Relaxed surfaces of Ag2InGaO4 (P-3m1)

Miller indices refer to the conventional cell with roughly a = 3.1 Å, c = 12.7 Å. A slab's termination, or an adsorbate's site, needn't be the most stable one. Unless it was free, the lattice is the bulk crystal's, which may come from another functional.

A (10-10) slab (8 Ag, 4 Ga, 4 In and 16 O atoms), relaxed in r2SCAN:
32
Lattice="3.1287 0 0 0 12.5805 0 0 0 24.3348" pbc="T T F"
O 0 11.456 6.928
Ag 0 9.378 7.275
O 0 7.282 7.528
In 1.564 12.418 7.867
Ga 1.564 6.556 8.377
O 0 1.115 8.731
Ag 0 3.219 9.056
O 0 5.34 9.129
O 1.564 11.503 9.823
Ag 1.564 9.419 9.981
O 1.564 7.323 10.121
In 0 0.067 10.722
Ga 0 6.268 10.892
O 1.564 1.125 11.724
Ag 1.564 3.215 11.723
O 1.564 5.309 11.725
O 0 7.272 12.61
Ag 0 9.366 12.612
O 0 11.456 12.611
Ga 1.564 6.313 13.443
In 1.564 12.514 13.612
O 0 5.257 14.214
Ag 0 3.161 14.354
O 0 1.077 14.512
O 1.564 7.241 15.206
Ag 1.564 9.362 15.278
O 1.564 11.466 15.604
Ga 0 6.025 15.958
In 0 0.163 16.468
O 1.564 5.298 16.806
Ag 1.564 3.202 17.06
O 1.564 1.125 17.407

A (11-20) slab (14 Ag, 7 Ga, 7 In and 28 O atoms), relaxed in r2SCAN:
56
Lattice="5.419 0 0 0 12.5805 0 0 0 23.786" pbc="T T F"
O 1.657 1.138 6.917
O 3.762 11.442 6.917
In 0 0 7.01
Ag 1.571 3.235 7.318
Ag 3.848 9.346 7.318
O 1.564 5.365 7.432
O 3.855 7.216 7.432
Ga 0 6.29 7.726
In 2.709 0 8.479
O 4.501 1.122 8.592
O 0.918 11.458 8.592
Ga 2.709 6.29 8.823
Ag 4.457 3.174 8.863
Ag 0.962 9.406 8.863
O 4.452 5.248 9.003
O 0.967 7.333 9.003
In 0 0 10.244
O 1.831 1.102 10.218
O 3.588 11.478 10.218
Ag 1.795 3.204 10.338
Ag 3.624 9.376 10.338
O 1.798 5.313 10.4
O 3.621 7.267 10.4
Ga 0 6.29 10.469
In 2.709 0 11.893
O 4.541 1.11 11.893
Ag 4.52 3.197 11.893
O 4.518 5.294 11.893
Ga 2.709 6.29 11.893
O 0.901 7.286 11.893
Ag 0.899 9.383 11.893
O 0.878 11.47 11.893
Ga 0 6.29 13.317
Ag 1.795 3.204 13.448
O 1.798 5.313 13.386
O 3.621 7.267 13.386
Ag 3.624 9.376 13.448
In 0 0 13.542
O 1.831 1.102 13.568
O 3.588 11.478 13.568
O 4.452 5.248 14.783
O 0.967 7.333 14.783
Ag 4.457 3.174 14.923
Ag 0.962 9.406 14.923
Ga 2.709 6.29 14.963
O 4.501 1.122 15.194
O 0.918 11.458 15.194
In 2.709 0 15.307
Ga 0 6.29 16.06
O 1.564 5.365 16.354
O 3.855 7.216 16.354
Ag 1.571 3.235 16.468
Ag 3.848 9.346 16.468
In 0 0 16.776
O 1.657 1.138 16.869
O 3.762 11.442 16.869
